Relaxed structures from a DFT study of the asymmetric 40.5° grain boundary (5 -14 3)/(-5 -13 6) (Σ23) in CsCl-type NiAl

They can include metastable forms and reference structures, such as a clean host or a free molecule. Learned potentials proposed many of the starting structures, and made any amorphous part.

A form of the boundary (166 Al and 166 Ni atoms), relaxed in r2SCAN:
332
Lattice="9.498 0 -0.0029 0.8635 13.095 0.012 1.5886 -1.1194 32.0515" pbc="T T T"
Ni 3.028 4.182 0.102
Al 7.77 4.179 0.081
Al 4.317 12.556 0.284
Ni 9.063 12.558 0.293
Ni 4.752 7.837 0.51
Al 9.498 7.822 0.468
Al 5.186 3.094 0.635
Ni 0.427 3.099 0.658
Al 1.723 11.478 0.856
Ni 6.483 11.483 0.882
Al 6.91 6.741 1.026
Ni 2.17 6.746 1.067
Al 2.588 2.019 1.212
Ni 7.342 2.007 1.225
Ni 3.89 10.402 1.433
Al 8.633 10.394 1.425
Al 4.332 5.664 1.594
Ni 9.068 5.653 1.607
Ni 4.742 0.944 1.78
Al 9.485 0.941 1.802
Ni 1.293 9.3 1.982
Al 6.053 9.322 1.993
Ni 6.477 4.574 2.138
Al 1.725 4.58 2.16
Ni 3.023 12.966 2.369
Al 7.759 12.963 2.388
Ni 8.207 8.22 2.53
Al 3.448 8.243 2.574
Ni 3.899 3.494 2.702
Al 8.625 3.487 2.729
Al 5.201 11.897 2.936
Ni 9.911 11.888 2.943
Al 0.864 7.146 3.112
Ni 5.61 7.165 3.107
Ni 1.285 2.425 3.281
Al 6.048 2.404 3.28
Al 2.58 10.791 3.468
Ni 7.337 10.802 3.531
Ni 3.037 6.055 3.658
Al 7.778 6.052 3.653
Ni 8.157 1.339 3.935
Al 3.426 1.355 3.886
Al 9.492 9.702 4.049
Ni 4.762 9.741 4.07
Al 5.199 4.963 4.239
Ni 9.918 4.976 4.24
Al 0.864 0.295 4.436
Ni 5.616 0.299 4.522
Al 6.887 8.651 4.639
Ni 2.123 8.654 4.673
Ni 7.352 3.842 4.772
Al 2.59 3.87 4.77
Ni 3.882 12.263 4.926
Al 8.586 12.293 5.052
Ni 9.089 7.54 5.19
Al 4.317 7.581 5.206
Ni 4.762 2.816 5.269
Al 9.484 2.826 5.374
Ni 1.28 11.207 5.497
Ni 6.445 6.499 5.597
Al 1.743 6.48 5.694
Al 6.029 11.186 5.669
Ni 2.055 1.821 6.132
Al 3.46 10.101 6.081
Ni 8.226 10.122 6.071
Ni 3.829 5.389 6.224
Al 6.827 1.854 6.324
Al 8.533 5.328 6.331
Ni 9.02 0.671 6.429
Al 4.261 0.715 6.461
Ni 1.34 4.368 6.747
Ni 6.088 4.333 6.787
Al 10.363 9.04 6.9
Ni 5.543 9.016 6.992
Al 2.633 12.609 6.979
Al 7.716 7.794 7.123
Ni 3.006 7.878 7.221
Ni 7.334 12.592 7.238
Al 3.734 3.245 7.389
Ni 8.507 3.269 7.523
Al 9.663 11.707 7.649
Al 5.36 6.485 7.748
Ni 10.023 6.644 7.73
Al 7.704 10.202 8.326
Ni 3.301 10.213 8.395
Al 4.935 12.066 8.387
Al 9.929 1.458 8.485
Ni 2.785 1.06 8.582
Ni 5.232 1.324 8.601
Al 2.776 5.698 8.586
Ni 7.609 5.667 8.684
Al 6.468 3.407 8.841
Ni 1.747 3.44 8.855
Ni 4.144 7.729 9.323
Ni 10.313 9.893 9.307
Al 7.388 0.826 9.437
Al 8.955 7.833 9.373
Al 5.45 9.695 9.445
Al 2.204 12.054 9.584
Ni 6.836 11.898 9.748
Al 9.79 5.149 9.81
Ni 5.056 5.192 9.906
Al 3.836 2.94 9.972
Ni 8.646 2.96 9.983
Ni 1.651 7.272 10.202
Al 6.397 7.243 10.254
Al 2.894 9.352 10.573
Ni 7.682 9.421 10.61
Al 9.046 11.471 10.621
Ni 4.263 11.407 10.734
Al 4.572 0.473 10.798
Ni 9.396 0.496 10.863
Al 1.315 2.506 10.99
Ni 6.005 2.497 11.006
Ni 2.506 4.714 11.037
Al 7.254 4.694 11.113
Al 3.797 6.742 11.415
Ni 8.545 6.767 11.427
Al 9.881 8.916 11.637
Ni 5.095 8.834 11.67
Ni 1.667 11.066 11.788
Ni 6.845 0.02 11.92
Al 6.385 10.985 11.889
Al 2.102 0.028 11.992
Al 8.129 2.126 12.156
Ni 9.439 4.238 12.222
Ni 3.413 2.116 12.254
Al 4.675 4.233 12.262
Al 1.224 6.315 12.456
Ni 5.976 6.315 12.538
Ni 2.515 8.386 12.77
Al 7.275 8.412 12.781
Ni 8.578 10.54 12.938
Al 3.798 10.517 12.976
Ni 4.231 -0.446 13.103
Al 8.991 -0.443 13.097
Al 5.548 1.647 13.284
Ni 0.803 1.664 13.251
Al 2.076 3.784 13.41
Ni 6.804 3.775 13.412
Ni 3.368 5.845 13.645
Al 8.129 5.852 13.648
Al 4.677 7.944 13.903
Ni 9.456 7.94 13.871
Ni 5.957 10.056 14.095
Al 10.732 10.064 14.069
Al 7.262 12.187 14.235
Ni 2.501 12.173 14.26
Ni 7.695 1.199 14.384
Al 2.939 1.188 14.45
Al 8.982 3.318 14.547
Ni 4.219 3.319 14.575
Ni 10.284 5.398 14.736
Al 5.53 5.411 14.782
Al 2.09 7.489 15.022
Ni 6.853 7.505 15.038
Ni 3.382 9.591 15.231
Al 8.145 9.604 15.2
Ni 9.418 11.714 15.343
Al 4.667 11.721 15.386
Ni 5.104 0.736 15.549
Al 9.853 0.745 15.538
Ni 1.626 2.866 15.695
Al 6.394 2.853 15.697
Al 2.928 4.962 15.92
Ni 7.693 4.95 15.894
Al 9.012 7.043 16.133
Ni 4.247 7.055 16.159
Ni 10.314 9.139 16.358
Al 5.546 9.152 16.356
Al 2.087 11.261 16.515
Ni 6.837 11.27 16.504
Ni 2.522 0.291 16.71
Al 7.273 0.285 16.667
Ni 8.559 2.415 16.822
Al 3.795 2.402 16.853
Ni 5.087 4.5 17.015
Al 9.85 4.517 17.031
Ni 1.656 6.607 17.317
Al 6.41 6.594 17.271
Al 2.959 8.688 17.506
Ni 7.721 8.687 17.478
Al 9.002 10.818 17.603
Ni 4.245 10.806 17.669
Al 4.678 -0.182 17.818
Ni 9.439 -0.167 17.793
Al 1.208 1.941 17.984
Ni 5.983 1.95 17.958
Al 7.263 4.062 18.15
Ni 2.485 4.066 18.182
Al 3.811 6.153 18.405
Ni 8.573 6.16 18.408
Ni 5.137 8.231 18.641
Al 9.865 8.221 18.643
Ni 11.138 10.342 18.802
Al 6.392 10.358 18.769
Al 2.086 -0.646 18.944
Ni 6.846 -0.643 18.938
Ni 3.362 1.465 19.115
Al 8.142 1.489 19.077
Al 4.665 3.594 19.272
Ni 9.425 3.62 19.283
Ni 5.965 5.691 19.515
Al 10.716 5.691 19.597
Ni 2.501 7.768 19.831
Al 7.265 7.772 19.791
Ni 8.527 9.89 19.799
Al 3.811 9.88 19.897
Ni 5.096 11.986 20.133
Al 9.839 11.978 20.061
Al 5.556 1.021 20.164
Ni 10.273 0.939 20.265
Al 2.06 3.089 20.416
Ni 6.845 3.171 20.383
Ni 3.395 5.238 20.626
Al 8.143 5.264 20.638
Al 4.687 7.312 20.94
Ni 9.435 7.292 21.016
Ni 5.936 9.508 21.047
Al 10.625 9.5 21.063
Ni 2.544 11.509 21.19
Ni 7.677 0.599 21.319
Al 7.368 11.532 21.255
Al 2.894 0.535 21.432
Ni 4.259 2.585 21.443
Al 9.047 2.654 21.48
Al 5.544 4.763 21.799
Ni 10.29 4.734 21.851
Ni 6.885 6.813 22.147
Ni 3.294 9.045 22.07
Al 8.104 9.066 22.081
Al 2.15 6.857 22.243
Ni 5.104 0.108 22.305
Al 9.736 -0.049 22.469
Al 6.491 2.31 22.608
Al 4.552 11.18 22.616
Ni 1.627 2.112 22.746
Al 2.986 4.173 22.68
Ni 7.796 4.277 22.73
Al 5.472 8.598 23.212
Ni 10.194 8.566 23.198
Ni 4.331 6.339 23.369
Al 9.164 6.308 23.467
Ni 6.709 10.681 23.452
Ni 9.155 10.946 23.471
Al 2.011 10.548 23.568
Al 7.006 -0.06 23.666
Al 4.236 1.803 23.727
Ni 8.639 1.793 23.658
Ni 1.917 5.361 24.323
Al 6.58 5.52 24.305
Al 2.277 0.298 24.404
Ni 3.433 8.737 24.53
Al 8.206 8.76 24.664
Ni 4.606 -0.586 24.815
Ni 8.935 4.128 24.832
Al 4.224 4.211 24.93
Al 9.308 -0.604 25.074
Ni 6.397 2.989 25.061
Al 1.577 2.966 25.153
Ni 10.601 7.638 25.306
Ni 5.853 7.672 25.266
Ni 2.921 11.334 25.624
Al 7.679 11.29 25.592
Al 3.407 6.677 25.722
Al 5.114 10.152 25.729
Ni 8.112 6.617 25.829
Ni 9.885 10.185 25.921
Ni 3.715 1.884 25.982
Al 8.48 1.904 25.972
Al 5.911 0.82 26.384
Al 10.198 5.526 26.359
Ni 5.495 5.506 26.456
Ni 10.66 0.799 26.556
Al 2.456 9.179 26.679
Al 7.623 4.425 26.847
Ni 7.179 9.189 26.784
Ni 2.851 4.465 26.863
Al 3.354 -0.288 27.001
Ni 8.058 -0.258 27.127
Al 9.351 8.136 27.283
Ni 4.589 8.163 27.281
Al 5.053 3.354 27.414
Ni 9.817 3.351 27.38
Ni 6.325 11.706 27.531
Al 11.076 11.71 27.617
Ni 2.022 7.029 27.813
Al 6.741 7.043 27.814
Al 2.449 2.304 28.004
Ni 7.178 2.264 27.983
Ni 3.784 10.667 28.118
Al 8.514 10.651 28.167
Al 4.163 5.954 28.4
Ni 8.903 5.951 28.395
Ni 4.604 1.204 28.522
Al 9.361 1.214 28.585
Al 5.892 9.601 28.773
Ni 10.656 9.58 28.772
Ni 6.331 4.841 28.946
Al 11.077 4.859 28.941
Ni 2.029 0.118 29.11
Al 6.739 0.109 29.117
Al 3.316 8.518 29.324
Ni 8.042 8.511 29.351
Ni 3.733 3.785 29.523
Al 8.492 3.763 29.479
Al 4.181 -0.957 29.665
Ni 8.917 -0.96 29.684
Ni 5.464 7.432 29.915
Al 10.216 7.425 29.893
Al 5.887 2.683 30.06
Ni 10.648 2.705 30.071
Al 2.456 11.065 30.251
Ni 7.198 11.062 30.273
Ni 2.872 6.353 30.446
Al 7.608 6.342 30.459
Al 3.307 1.612 30.628
Ni 8.05 1.604 30.62
Ni 4.599 9.999 30.828
Al 9.353 9.987 30.841
Al 5.031 5.265 31.027
Ni 9.771 5.26 30.986
Ni 5.457 0.522 31.171
Al 10.218 0.527 31.197
Al 6.755 8.912 31.418
Ni 11.513 8.906 31.395
Ni 7.188 4.169 31.543
Al 2.442 4.183 31.585
Ni 2.877 -0.553 31.76
Al 7.623 -0.55 31.769
Al 4.171 7.826 31.972
Ni 8.912 7.823 31.951

A form of the boundary (160 Al and 160 Ni atoms), relaxed in r2SCAN:
320
Lattice="9.498 0 0.0007 0.8635 13.095 0.012 3.8996 4.7052 30.9054" pbc="T T T"
Ni 0.876 1.822 0.174
Al 5.612 1.812 0.176
Al 2.157 10.199 0.381
Ni 6.896 10.198 0.443
Ni 2.611 5.472 0.58
Al 7.333 5.452 0.556
Al 3.033 0.739 0.733
Ni 7.762 0.738 0.783
Al 9.058 9.107 0.945
Ni 4.321 9.122 0.978
Al 4.758 4.37 1.112
Ni 9.503 4.385 1.133
Al 1.297 12.756 1.307
Ni 6.041 12.748 1.362
Ni 1.734 8.034 1.512
Al 6.471 8.024 1.515
Al 2.184 3.301 1.664
Ni 6.912 3.28 1.699
Ni 3.456 11.679 1.888
Al 8.185 11.683 1.92
Ni 8.634 6.932 2.049
Al 3.891 6.953 2.091
Ni 4.336 2.2 2.245
Al 9.07 2.224 2.255
Ni 10.347 10.604 2.446
Al 5.591 10.598 2.507
Al 1.303 5.876 2.637
Ni 6.036 5.858 2.636
Ni 1.733 1.137 2.801
Al 6.469 1.134 2.852
Al 3.018 9.524 3.033
Ni 7.751 9.515 3.031
Ni 3.477 4.796 3.187
Al 8.211 4.783 3.185
Al 4.742 13.151 3.416
Ni 9.5 13.171 3.402
Ni 5.174 8.413 3.603
Al 9.925 8.424 3.55
Ni 0.89 3.714 3.72
Al 5.642 3.691 3.752
Al 2.142 12.082 3.952
Al 7.347 7.333 4.116
Ni 6.85 12.096 4.06
Ni 2.592 7.353 4.174
Al 3.004 2.594 4.286
Ni 7.763 2.625 4.355
Al 9.03 11.021 4.519
Ni 4.283 11.014 4.612
Ni 9.507 6.269 4.731
Al 4.753 6.252 4.834
Al 9.946 1.558 4.88
Ni 5.192 1.511 4.957
Ni 1.667 9.936 5.043
Ni 6.989 5.202 5.239
Al 6.432 9.944 5.151
Al 2.193 5.199 5.277
Ni 3.436 13.555 5.432
Al 8.203 13.595 5.473
Ni 4.272 4.015 5.646
Ni 8.61 8.828 5.567
Al 3.858 8.819 5.674
Al 9.112 4.106 5.751
Ni 10.34 12.519 6.044
Ni 6.102 7.798 6.125
Al 1.26 7.764 6.193
Al 5.497 12.418 6.324
Ni 1.73 3.015 6.458
Al 6.438 3.141 6.543
Ni 7.731 11.484 6.544
Al 2.94 11.375 6.619
Al 3.895 2.006 6.916
Ni 8.666 2.025 6.9
Al 8.2 6.657 6.913
Ni 3.358 6.825 7.009
Al 9.852 10.262 7.108
Ni 5.589 5.425 7.204
Ni 10.409 5.437 7.263
Ni 5.112 10.038 7.328
Al 2.277 13.893 7.536
Ni 6.964 14.023 7.502
Al 7.423 9.225 7.743
Al 3.362 4.486 7.799
Ni 8.058 4.402 7.855
Al 9.119 13.188 8.151
Al 5.517 7.515 8.365
Al 2.651 9.359 8.395
Ni 10.578 7.495 8.528
Al 9.959 3.153 8.666
Ni 10.901 11.676 8.714
Ni 3.867 11.592 8.804
Ni 5.202 2.941 8.875
Ni 8.374 11.146 8.862
Al 5.087 13.638 8.979
Ni 2.652 2.452 9.228
Ni 8.008 7.023 9.348
Al 6.47 5.034 9.361
Ni 1.805 5.011 9.457
Al 3.22 6.93 9.496
Al 6.045 11.102 9.596
Al 7.489 2.388 9.713
Al 9.405 9.216 9.693
Ni 4.541 9.132 9.824
Ni 7.276 13.275 9.953
Al 2.526 13.356 10.045
Al 4.002 4.374 10.433
Ni 8.791 4.465 10.359
Al 10.062 6.578 10.662
Ni 5.366 6.651 10.688
Al 6.761 8.642 10.715
Ni 1.986 8.604 10.816
Al 3.109 10.778 10.892
Al 9.422 12.686 10.861
Ni 9.67 1.894 11.131
Ni 7.971 10.707 11.15
Ni 4.627 12.727 11.127
Al 4.944 1.874 11.182
Ni 6.238 3.929 11.447
Al 11.002 3.891 11.475
Al 7.543 6.093 11.713
Ni 2.795 6.046 11.751
Ni 8.851 8.235 11.918
Al 4.093 8.192 11.969
Ni 5.42 10.305 12.037
Al 10.164 10.299 12.111
Al 6.743 12.435 12.211
Ni 8.06 14.509 12.192
Ni 11.446 12.459 12.263
Al 3.256 14.535 12.353
Al 8.414 3.502 12.574
Ni 3.694 3.508 12.709
Ni 9.709 5.578 12.833
Al 4.991 5.592 12.858
Ni 6.268 7.734 13.048
Al 11.004 7.712 13.059
Ni 2.801 9.855 13.159
Al 7.555 9.831 13.266
Ni 8.88 11.988 13.333
Al 4.094 11.946 13.359
Ni 5.377 14.049 13.461
Al 10.132 14.092 13.473
Al 5.865 3.015 13.722
Ni 10.596 3.046 13.742
Al 2.385 5.14 13.988
Ni 7.151 5.107 13.976
Ni 3.679 7.237 14.159
Al 8.43 7.236 14.162
Al 4.966 9.393 14.312
Ni 9.713 9.356 14.373
Ni 6.248 11.524 14.461
Al 11.002 11.493 14.495
Ni 2.776 13.6 14.65
Al 7.548 13.624 14.621
Al 3.25 2.571 14.904
Ni 7.994 2.598 14.878
Ni 4.576 4.65 15.138
Al 9.303 4.673 15.111
Al 5.85 6.772 15.287
Ni 10.593 6.786 15.301
Al 2.383 8.914 15.45
Ni 7.132 8.914 15.45
Ni 3.67 11.042 15.599
Al 8.414 11.057 15.613
Al 4.96 13.155 15.79
Ni 9.687 13.178 15.763
Ni 6.269 15.231 16.023
Al 11.014 15.257 15.996
Al 6.715 4.204 16.28
Ni 11.487 4.229 16.251
Al 3.261 6.336 16.406
Ni 8.015 6.304 16.44
Ni 4.55 8.472 16.528
Al 9.298 8.436 16.589
Al 5.833 10.592 16.739
Ni 10.584 10.591 16.742
Ni 7.112 12.721 16.925
Al 11.879 12.688 16.913
Ni 3.667 14.782 17.159
Al 8.398 14.814 17.178
Al 4.132 3.737 17.427
Ni 8.887 3.779 17.44
Al 10.169 5.882 17.542
Ni 5.384 5.841 17.568
Al 6.708 7.997 17.635
Ni 11.462 7.974 17.742
Al 3.259 10.116 17.842
Ni 7.995 10.094 17.853
Al 9.273 12.236 18.042
Ni 4.555 12.25 18.067
Ni 10.569 14.32 18.192
Al 5.849 14.326 18.327
Al 11.008 3.294 18.548
Ni 2.817 5.37 18.638
Ni 6.203 3.319 18.708
Al 7.521 5.394 18.69
Al 4.1 7.529 18.79
Ni 8.843 7.523 18.864
Al 10.171 9.636 18.932
Ni 5.412 9.593 18.983
Ni 11.468 11.782 19.15
Al 6.72 11.735 19.188
Al 3.261 13.937 19.426
Ni 8.026 13.899 19.454
Al 9.319 15.955 19.719
Ni 9.636 5.102 19.774
Ni 6.293 7.121 19.751
Ni 4.593 15.935 19.77
Al 4.841 5.143 20.04
Al 11.154 7.05 20.009
Ni 12.277 9.224 20.085
Al 7.503 9.186 20.186
Ni 8.897 11.178 20.213
Al 4.202 11.25 20.239
Ni 5.472 13.363 20.542
Al 10.261 13.454 20.468
Al 11.737 4.473 20.856
Ni 6.987 4.553 20.948
Ni 9.722 8.696 21.077
Al 4.858 8.612 21.208
Al 6.774 15.441 21.188
Al 8.218 6.726 21.305
Al 11.043 10.898 21.405
Ni 12.459 12.817 21.444
Al 7.794 12.795 21.54
Ni 6.256 10.806 21.553
Ni 11.611 15.376 21.672
Al 9.177 4.19 21.922
Ni 5.89 6.682 22.039
Ni 9.061 14.887 22.025
Ni 10.396 6.236 22.097
Ni 3.363 6.152 22.187
Al 4.305 14.675 22.235
Ni 3.685 10.333 22.373
Al 11.613 8.469 22.505
Al 8.746 10.313 22.536
Al 5.144 4.64 22.75
Ni 6.205 13.426 23.045
Al 10.902 13.342 23.102
Al 6.841 8.603 23.157
Ni 7.299 3.806 23.399
Al 11.986 3.936 23.364
Ni 9.152 7.79 23.573
Ni 3.855 12.391 23.638
Ni 8.674 12.403 23.697
Al 4.412 7.566 23.793
Ni 10.905 11.003 23.892
Al 6.064 11.171 23.988
Ni 5.597 15.803 24
Al 10.369 15.822 23.984
Al 11.323 6.453 24.282
Ni 6.532 6.345 24.357
Al 7.825 14.687 24.358
Ni 12.533 14.813 24.443
Al 8.766 5.41 24.576
Al 13.004 10.064 24.707
Ni 8.162 10.03 24.775
Ni 3.924 5.309 24.857
Al 5.151 13.722 25.15
Al 10.406 9.009 25.227
Ni 5.654 9.001 25.334
Ni 9.991 13.813 25.255
Al 6.06 4.234 25.428
Ni 10.828 4.273 25.469
Al 12.07 12.63 25.624
Al 7.831 7.885 25.75
Ni 7.274 12.626 25.662
Ni 12.597 7.892 25.857
Ni 9.072 16.317 25.944
Al 4.318 16.271 26.021
Al 9.51 11.576 26.067
Ni 4.757 11.559 26.17
Ni 9.98 6.814 26.289
Al 5.234 6.807 26.382
Ni 6.5 15.204 26.546
Al 11.259 15.234 26.615
Ni 11.671 10.475 26.727
Ni 7.414 5.732 26.841
Al 6.916 10.496 26.785
Al 12.122 5.746 26.949
Al 8.622 14.137 27.149
Ni 13.373 14.114 27.181
Ni 9.089 9.415 27.297
Al 4.338 9.404 27.35
Ni 4.763 4.657 27.498
Al 9.522 4.677 27.484
Al 6.053 13.045 27.716
Ni 10.786 13.033 27.714
Ni 6.512 8.313 27.87
Al 11.245 8.305 27.868
Al 7.794 16.695 28.049
Ni 12.531 16.692 28.099
Ni 8.228 11.97 28.265
Al 12.96 11.952 28.264
Al 8.672 7.23 28.394
Ni 3.917 7.224 28.455
Al 5.193 15.604 28.646
Ni 9.928 15.628 28.656
Al 10.373 10.875 28.81
Ni 5.63 10.896 28.852
Al 6.078 6.145 28.981
Ni 10.807 6.149 29.012
Ni 7.351 14.548 29.202
Al 12.079 14.527 29.237
Al 7.792 9.805 29.386
Ni 12.529 9.794 29.388
Ni 8.222 5.08 29.539
Al 12.966 5.073 29.594
Ni 4.76 13.444 29.768
Al 9.505 13.458 29.789
Ni 9.943 8.707 29.922
Al 5.205 8.722 29.956
Ni 6.501 17.09 30.118
Al 11.23 17.089 30.168
Al 6.93 12.377 30.344
Ni 11.653 12.356 30.321
Ni 7.367 7.631 30.457
Al 12.106 7.629 30.519
Al 8.651 16.016 30.725
Ni 13.387 16.006 30.727
Al 4.331 11.253 30.905
Ni 9.08 11.253 30.905
